Relaxed structures: amorphous Si47B27Al26 oxynitride with 16% N

A learned potential made each cell by melting and quenching, and DFT then relaxed it at 0 K.

A cell of the glass, with its volume free (Al10B10N10O51Si18), relaxed in r2SCAN+rVV10:
99
Lattice="10.8033 0 0 0 10.8033 0 0 0 10.8033" pbc="T T T"
Si 2.358 5.225 0.004
Si 6.741 1.993 0.067
O 5.589 3.144 0.067
O 3.717 9.743 0.166
O 1.551 3.904 0.381
B 5.991 5.678 0.489
O 5.836 0.686 0.576
N 10.361 1.694 0.696
Si 5.181 10.032 0.82
Si 10.265 0.039 0.971
B 9.293 2.435 1.184
O 8.525 7.684 1.249
O 8.639 10.555 1.16
O 2.401 6.267 1.266
N 7.869 2.096 1.48
Al 0.639 2.966 1.46
O 5.524 5.312 1.605
B 7.954 0.65 1.922
O 9.699 3.582 1.894
O 10.601 6.257 1.941
Si 9.146 6.783 2.388
Si 1.32 6.193 2.484
N 5.166 9.7 2.48
O 0.07 10.582 2.46
O 1.651 2.22 2.667
O 6.188 7.531 2.696
O 8.157 5.489 2.832
Al 8.223 3.58 3.019
O 7.438 0.266 3.112
O 1.463 4.705 3.104
Al 6.372 5.783 3.105
B 5.144 8.272 3.081
O 3.925 3.555 3.221
Si 2.319 3.394 3.523
O 6.507 3.775 3.526
O 1.497 7.321 3.598
Si 5.957 10.711 3.615
O 9.315 7.655 3.73
O 2.181 9.783 3.693
Si 0.746 10.477 3.903
N 4.122 7.784 3.997
O 5.297 1.43 4.109
Si 5.172 3.121 4.159
O 8.771 2.601 4.377
Si 2.533 8.331 4.361
O 5.561 5.871 4.624
B 4.373 6.482 4.637
B 9.401 8.488 4.747
O 10.398 9.59 4.782
O 0.863 0.873 5.004
O 5.849 10.082 5.09
N 2.208 3.219 5.199
O 3.301 5.795 5.208
Al 4.94 0.562 5.813
N 4.75 3.442 5.827
O 3.269 0.625 5.913
Si 2.035 1.655 5.873
Si 8.948 2.286 5.918
O 2.216 8.479 5.915
O 8.719 8.557 5.897
Si 3.235 4.372 6.005
O 10.396 2.738 6.423
O 8.701 0.671 6.49
Al 9.626 9.939 6.46
O 7.844 2.891 6.936
O 5.768 1.524 7.023
B 5.34 2.94 7.033
O 0.701 6.635 7.322
Al 1.372 8.232 7.385
N 1.851 2.026 7.546
O 2.646 4.75 7.465
O 0.129 9.627 7.619
Al 7.406 1.088 7.867
Si 0.279 2.623 7.889
N 5.474 3.705 8.22
Si 1.276 5.401 8.15
O 7.108 10.236 8.442
Al 7.334 3.66 8.469
O 0.286 4.129 8.452
O 8.107 5.165 8.618
O 10.447 1.402 8.727
B 2.633 1.578 8.656
O 4.761 9.932 8.65
O 2.413 8.582 8.77
Al 0.424 10.678 9.036
O 2.295 0.25 9.115
B 6.06 9.79 9.1
B 7.708 6.272 9.244
O 8.248 7.527 9.176
N 7.53 2.06 9.414
O 3.545 2.225 9.391
Si 3.307 9.714 9.392
Si 4.578 3.506 9.622
O 1.65 6.003 9.598
O 3.821 4.795 10.233
N 6.631 6.264 10.307
O 6.207 9.19 10.474
O 0.084 9.987 10.577
Al 7.509 7.9 10.714

A cell of the glass, with its volume free (Al10B10N10O51Si18), relaxed in r2SCAN+rVV10:
99
Lattice="10.9036 0 0 0 10.9036 0 0 0 10.9036" pbc="T T T"
Si 0.821 1.391 0.067
O 9.586 9.765 0.086
O 3.497 6.768 0.161
Al 4.954 7.788 0.187
Al 8.234 3.386 0.264
O 1.864 5.291 0.275
O 4.366 1.137 0.43
O 1.761 2.674 0.359
B 3.282 5.422 0.351
Si 3.58 10.673 0.382
N 4.129 4.362 0.623
O 6.074 6.235 0.765
O 8.322 5.395 0.861
B 7.479 6.504 0.864
Si 5.757 4.592 0.977
O 7.697 7.808 0.954
O 10.649 4.239 1.241
O 10.781 1.156 1.303
Si 1.33 3.992 1.257
Al 9.107 8.752 1.413
O 8.673 2.331 1.55
O 2.917 10.274 1.78
O 1.571 7.971 1.892
B 9.628 1.534 2.036
Al 9.712 5.419 2.141
O 9.973 7.296 2.088
O 6.314 3.902 2.31
O 4.276 7.96 2.374
Si 2.923 8.874 2.569
N 2.192 4.004 2.681
O 9.159 9.675 2.832
Si 0.402 7.408 3.013
O 9.563 1.055 3.313
O 0.402 5.786 3.294
O 8.775 4.995 3.491
O 4.945 5.363 3.743
B 9.215 10.695 3.702
Si 5.655 3.938 3.822
Al 2.739 2.715 3.933
Si 1.821 5.111 3.958
Al 4.394 6.942 3.969
O 2.245 1.013 4.053
N 4.607 2.633 4.113
N 2.666 9.393 4.162
N 2.57 6.659 4.277
O 6.447 9.414 4.303
O 0.387 8.157 4.436
B 2.972 10.844 4.455
O 6.882 3.876 4.884
Si 8.424 4.381 4.899
Si 1.963 8.082 5.01
O 8.83 10.52 5.028
N 1.859 3.933 5.146
O 4.138 0.13 5.161
O 6.616 0.988 5.29
Si 5.076 1.472 5.254
O 5.142 7.679 5.348
O 9.438 3.218 5.384
B 5.995 8.702 5.434
Si 7.262 10.4 5.371
O 8.568 5.555 6.053
B 10.018 2.755 6.518
B 1.554 3.608 6.479
O 2.156 8.147 6.596
N 6.678 9.342 6.607
O 4.784 2.096 6.739
O 0.342 3.194 6.968
O 9.387 1.832 7.31
O 2.581 3.531 7.434
Si 8.004 5.479 7.542
O 6.845 6.713 7.695
Si 3.612 2.367 7.772
O 7.259 4.106 7.849
O 10.868 7.538 7.835
Si 1.35 8.344 7.971
O 2.813 0.996 8.115
Al 7.133 8.515 8.122
O 1.042 9.951 8.062
O 9.059 5.892 8.695
B 5.811 6.607 8.677
Si 1.527 0.345 8.812
Si 9.507 1.541 8.905
Al 5.96 3.947 8.938
O 5.145 5.501 8.917
O 4.508 2.85 9.058
Si 9.83 7.29 9.081
N 8.688 8.576 9.058
O 8.715 0.132 9.159
O 2.128 7.95 9.311
N 0.257 1.288 9.381
O 5.786 7.791 9.387
O 9.014 2.793 9.758
B 9.024 9.808 9.755
O 10.738 7.107 10.421
O 2.068 0.155 10.475
N 6.421 3.538 10.694
Al 1.573 7.117 10.742
Al 4.609 2.719 10.824
O 4.414 9.425 10.786

A cell of the glass, with its volume free (Al10B11N9O52Si17), relaxed in r2SCAN+rVV10:
99
Lattice="10.6591 0 0 0 10.6591 0 0 0 10.6591" pbc="T T T"
N 10.562 1.553 0.03
Si 7.006 9.164 0.279
Al 2.8 10.416 0.275
O 6.522 0.051 0.435
O 5.711 8.228 0.365
O 2.869 5.759 0.545
O 3.217 8.474 0.509
O 2.509 3.006 0.7
O 8.413 3.069 0.895
Si 1.882 4.508 0.889
O 1.681 0.096 1.505
Si 4.596 8.24 1.528
O 8.009 8.758 1.477
Si 0.309 0.959 1.557
B 7.84 3.719 1.83
O 7.63 5.063 2.147
O 9.82 10.598 2.218
O 4.573 6.835 2.259
O 1.422 4.666 2.42
O 4.777 9.473 2.548
Si 8.859 9.422 2.665
O 0.373 2.051 2.792
O 7.351 3.042 3.076
O 9.593 8.165 3.407
O 7.664 10.244 3.533
Si 7.299 4.655 3.708
B 1.414 4.431 3.759
Al 7.56 1.387 3.853
Al 5.114 6.592 3.858
Al 5.889 9.767 3.893
O 5.817 1.046 4.084
O 1.482 7.652 4.118
Si 10.489 2.385 4.272
O 6.285 7.844 4.262
N 0.073 4.131 4.385
N 5.858 5.023 4.449
O 2.52 4.431 4.52
O 9.01 1.855 4.622
Si 10.629 7.965 4.645
O 8.501 5.054 4.697
B 9.857 5.145 4.833
O 3.639 6.91 4.823
B 2.644 7.917 4.796
B 4.789 1.531 4.903
O 3.734 0.744 5.226
O 0.774 1.666 5.399
O 4.848 2.76 5.423
O 2.814 9.054 5.463
N 10.274 6.427 5.605
O 10.48 9.24 5.58
N 5.538 9.644 5.729
Al 3.064 5.477 5.751
Si 5.575 4.105 5.874
Si 6.383 8.219 5.937
O 8.007 8.303 6.107
Si 3.973 10.03 6.083
O 6.874 3.704 6.743
O 4.425 4.942 6.747
O 1.873 6.243 6.701
B 0.58 5.997 6.773
Al 9.359 9.761 6.811
Al 8.927 6.999 6.866
O 5.695 7.211 6.945
Si 0.755 1.634 7
O 7.952 0.082 7.069
O 0.275 3.084 7.507
O 2.227 1.394 7.632
O 7.887 5.908 7.561
O 10.563 0.36 7.652
O 3.581 10.116 7.669
N 10.577 5.436 7.94
O 9.662 8.277 7.919
B 10.083 4.013 8.044
Si 7.509 4.465 8.125
Al 5.138 6.079 8.136
B 2.608 0.214 8.22
B 7.529 0.537 8.269
O 6.152 0.571 8.572
N 8.887 3.671 8.732
N 6.102 4.768 9.038
O 3.968 6.902 9.076
O 8.431 0.903 9.246
O 1.925 10.433 9.356
Al 0.062 0.208 9.497
Si 9.307 8.283 9.539
Si 0.214 5.988 9.567
O 1.391 7.124 9.581
O 7.741 8.722 9.57
B 5.51 3.661 9.68
O 4.149 3.524 9.831
Si 5.702 1.052 10.078
Al 9.012 2.355 10.086
O 9.543 6.772 10.081
O 6.276 2.591 10.16
Si 2.881 7.033 10.203
O 10.238 9.368 10.196
N 4.036 1.131 10.539
O 0.604 4.747 10.539
B 3.547 2.52 10.582

A cell of the glass, with its volume free (Al10B10N10O51Si18), relaxed in r2SCAN+rVV10:
99
Lattice="10.5944 0 0 0 10.5944 0 0 0 10.5944" pbc="T T T"
Al 8.975 6.205 0
O 6.894 0.814 0.122
Al 7.151 7.861 0.241
O 5.523 3.468 0.311
O 9.632 4.715 0.384
Si 9.649 3.174 0.769
B 2.288 7.339 0.878
O 3.464 8.019 0.9
Si 4.355 4.25 1.057
O 8.879 7.699 1.106
O 1.525 1.079 1.245
O 8.09 2.654 1.171
Al 7.634 0.964 1.808
O 0.907 9.423 1.789
O 8.933 10.469 1.873
O 3.502 3.236 1.968
Al 9.654 8.971 2.013
B 1.062 0.265 2.137
O 4.851 5.408 2.083
O 1.738 7.009 2.13
O 10.367 3.11 2.209
O 6.458 7.062 2.526
B 5.162 6.523 2.75
Si 1.523 8.365 2.97
B 3.333 2.562 3.121
O 8.578 5.484 3.067
O 4.061 1.46 3.414
Al 9.504 4.074 3.355
O 5.006 9.547 3.368
O 0.77 0.476 3.458
N 6.839 1.031 3.5
Si 7.562 6.583 3.639
O 10.593 8.344 3.631
B 4.083 8.601 3.636
N 4.307 7.152 3.74
O 2.732 9 3.779
Si 5.254 0.487 3.975
O 2.377 3.093 3.991
O 8.443 7.903 4.089
O 8.604 2.961 4.422
B 0.031 0.947 4.488
B 1.174 3.253 4.497
B 9.726 7.649 4.484
Si 7.954 1.421 4.755
N 0.292 4.444 4.752
O 1.891 6.365 4.8
N 9.368 0.416 5.025
O 0.36 2.23 4.963
B 0.665 5.821 4.958
O 6.784 6.08 4.957
Si 3.525 6.352 5.06
O 10.163 6.638 5.251
O 5.131 0.354 5.544
O 4.022 4.858 5.45
Al 9.624 3.435 5.917
N 7.463 1.704 6.356
O 3.801 7.249 6.373
O 0.789 0.391 6.491
O 7.919 4.38 6.545
Si 7.084 5.868 6.548
Si 9.845 10.503 6.666
O 9.706 8.925 6.919
Si 4.544 4.444 6.978
O 2.598 9.381 6.963
Al 4.945 1.155 7.064
N 5.355 2.998 7.132
O 7.864 7.04 7.214
Si 7.022 3.102 7.268
O 5.716 5.546 7.324
O 3.254 1.216 7.436
Si 2.036 0.195 7.528
B 7.559 0.754 7.512
O 10.151 3.049 7.497
Si 2.983 7.971 7.559
O 1.608 7.112 7.794
N 8.973 0.631 7.972
O 3.287 4.567 7.966
N 6.36 0.266 8.118
Al 8.841 8.072 8.162
Si 9.336 2.213 8.618
N 7.751 2.92 8.806
O 3.809 8.158 8.926
O 1.346 0.179 8.979
Si 0.905 6.506 9.098
O 9.89 6.892 9.132
O 1.132 4.925 9.221
Si 2.582 4.173 9.378
O 7.995 9.013 9.463
Si 6.709 10.121 9.623
O 2.517 2.654 9.774
O 10.064 2.242 10.094
Al 2.252 1.001 10.23
O 7.319 6.293 10.203
Si 4.136 8.982 10.314
Al 6.89 2.637 10.367
O 1.474 7.229 10.414
O 3.606 10.485 10.374
O 3.372 4.981 10.582
N 5.796 9.015 10.555

A cell of the glass, with its volume free (Al10B10N10O51Si18), relaxed in r2SCAN+rVV10:
99
Lattice="11.1712 0 0 0 11.1712 0 0 0 11.1712" pbc="T T T"
Si 5.334 0.706 0.147
O 5.815 4.505 0.102
O 3.87 1.366 0.217
O 5.084 7.672 0.157
O 7.361 7.077 0.258
Si 2.595 0.332 0.451
Si 8.063 1.342 0.493
N 1.135 1.161 0.639
B 1.336 4.386 0.611
O 5.043 10.263 0.658
O 2.711 4.375 0.823
B 6.064 7.011 0.769
O 6.49 1.385 1.043
O 8.2 4.327 1.421
B 5.543 4.795 1.381
O 0.528 3.742 1.508
O 9.09 1.392 1.728
O 2.965 10.663 1.795
B 4.203 10.072 1.912
N 5.825 6.111 1.953
Al 1.058 2.203 2.132
O 5 3.794 2.166
Si 3.396 3.894 2.204
B 8.126 4.784 2.582
O 2.808 2.436 2.66
B 9.003 0.565 2.82
O 4.612 9.528 3.029
O 10.151 11.069 3.158
O 3.09 4.983 3.366
O 7.885 0.471 3.535
Si 6.355 6.234 3.57
O 0.996 1.441 3.753
N 7.874 5.324 3.779
O 6.735 7.735 4.026
Si 10.972 0.484 4.414
Al 2.808 1.708 4.398
Al 4.396 10.204 4.69
O 5.76 0.034 4.79
Si 3.797 4.687 4.8
O 5.342 5.523 4.758
Si 7.318 0.012 5.006
N 2.88 0.008 5.076
O 10.107 1.693 5.084
N 3.79 3.048 5.218
Al 8.948 5.544 5.359
O 9.055 7.368 5.415
Si 7.514 8.123 5.442
N 0.152 10.36 5.438
O 10.211 4.359 5.46
N 8.102 9.722 5.549
O 2.82 5.443 5.837
O 7.583 1.274 6.006
Al 9.879 9.239 5.965
Si 10.463 2.909 6.108
O 4.631 9.178 6.073
Si 1.72 10.58 6.147
Al 6.165 5.675 6.614
O 6.64 7.35 6.56
O 0.787 2.696 6.684
O 7.874 5.058 6.702
B 2.711 6.369 6.799
O 2.138 9.062 6.857
Al 4.118 3.208 7.01
O 9.378 2.626 7.328
O 5.09 4.56 7.304
O 1.471 6.663 7.268
O 3.811 7.044 7.261
Si 3.82 8.679 7.321
O 1.58 0.323 7.488
Si 7.981 1.689 7.488
N 10.531 8.564 7.533
Si 1.509 1.892 7.95
Si 0.95 8.051 7.95
O 3.02 2.465 8.06
O 7.189 2.863 8.233
Al 8.457 4.166 8.174
O 8.105 0.286 8.306
B 9.964 7.746 8.539
O 10.082 4.652 8.743
N 3.975 9.233 8.922
O 8.709 7.556 9.019
O 11.06 7.016 9.124
O 1.59 8.728 9.269
N 0.616 2.002 9.352
B 2.686 9.498 9.506
O 7.703 5.172 9.601
O 6.798 9.332 9.564
Si 7.321 10.834 9.571
O 5.918 0.539 9.822
Si 10.783 5.531 9.868
Si 8.316 6.569 10.258
Al 5.236 9.034 10.256
O 2.516 10.499 10.401
B 0.775 1.609 10.557
O 0.915 5.022 10.641
O 8.269 2.569 10.67
O 8.248 11.096 10.892
Al 7.425 4.026 10.958
O 9.688 6.06 10.969

A cell of the glass, with its volume free (Al9B11N10O51Si18), relaxed in r2SCAN+rVV10:
99
Lattice="11.1088 0 0 0 11.1088 0 0 0 11.1088" pbc="T T T"
Si 6.215 1.88 0.187
O 5.263 9.759 0.242
B 4.477 8.642 0.53
Al 10.121 8.642 0.503
Al 9.56 5.687 0.625
Si 0.924 6.258 0.723
Al 3.283 1.508 1.134
O 7.581 2.224 1.138
O 8.634 9.293 1.083
O 5.01 1.73 1.203
O 0.424 9.706 1.27
Si 7.972 3.753 1.44
Si 3.126 4.439 1.361
O 10.789 7.082 1.369
B 1.443 10.363 1.568
O 1.931 5.542 1.701
O 2.647 2.988 1.799
O 3.908 8.606 1.772
O 4.459 5.087 1.902
N 2.593 10.986 1.939
O 9.344 4.508 2.134
B 8.322 9.507 2.348
O 7.029 4.445 2.618
Si 3.7 9.91 2.719
N 7.02 9.167 2.963
O 5.057 10.689 3.106
O 9.354 9.99 3.154
Al 5.472 5.181 3.26
O 8.522 6.868 3.351
Al 8.428 5.172 3.623
B 6.223 10.2 3.622
O 5.996 6.71 3.887
Si 7.245 7.722 3.896
O 10.114 0.951 4.116
O 3.11 9.283 4.083
B 9.564 10.779 4.197
O 4.881 4.158 4.499
O 6.583 10.684 4.865
O 8.224 4.615 5.23
B 3.978 3.993 5.431
O 7.594 8.293 5.412
Si 2.801 9.633 5.608
N 9.192 10.575 5.624
O 1.942 11.034 5.626
Si 9.679 1.118 5.717
O 3.606 2.693 5.82
Si 7.658 9.867 5.837
O 8.466 2.122 5.982
O 3.38 5.055 6.117
O 1.713 8.547 6.099
O 1.052 6.31 6.435
Si 8.56 3.68 6.503
N 11.078 1.646 6.591
N 4.168 9.725 6.647
B 0.106 3.085 6.712
O 1.355 3.615 6.772
O 10.168 3.926 6.752
Si 1.168 0.501 6.917
Si 1.991 5.097 6.943
B 1.176 7.605 6.875
O 5.171 1.241 7.223
Si 3.797 2.098 7.275
N 6.897 9.997 7.378
Si 5.373 10.773 7.375
O 2.539 1.059 7.818
O 0.412 10.484 7.788
O 7.801 3.733 7.901
O 0.621 7.858 8.142
B 6.999 8.673 8.066
Si 4.353 8.753 8.081
O 3.106 7.824 8.251
N 5.8 7.874 8.279
O 3.934 3.209 8.425
O 8.233 8.251 8.451
N 2.104 5.32 8.653
O 9.845 6.073 8.701
B 5.861 6.529 8.861
O 4.607 5.77 9.049
Si 0.584 9.355 8.961
N 4.698 10.322 9.001
N 7.072 5.973 9.239
Al 0.404 6.104 9.233
Si 3.519 4.502 9.254
Si 8.543 6.86 9.264
Al 2.981 0.066 9.422
Al 7.309 4.189 9.502
O 1.969 9.811 9.639
Al 3.126 6.917 9.712
O 10.526 9.122 9.987
O 6.172 3.121 10.257
B 5.497 10.543 10.278
O 6.329 0.51 10.373
O 1.539 7.059 10.539
O 2.957 1.268 10.568
O 4.254 7.685 10.747
O 3.264 4.473 10.82
O 0.002 5.216 10.895
O 8.955 7.109 10.851
O 8.307 4.458 11.089
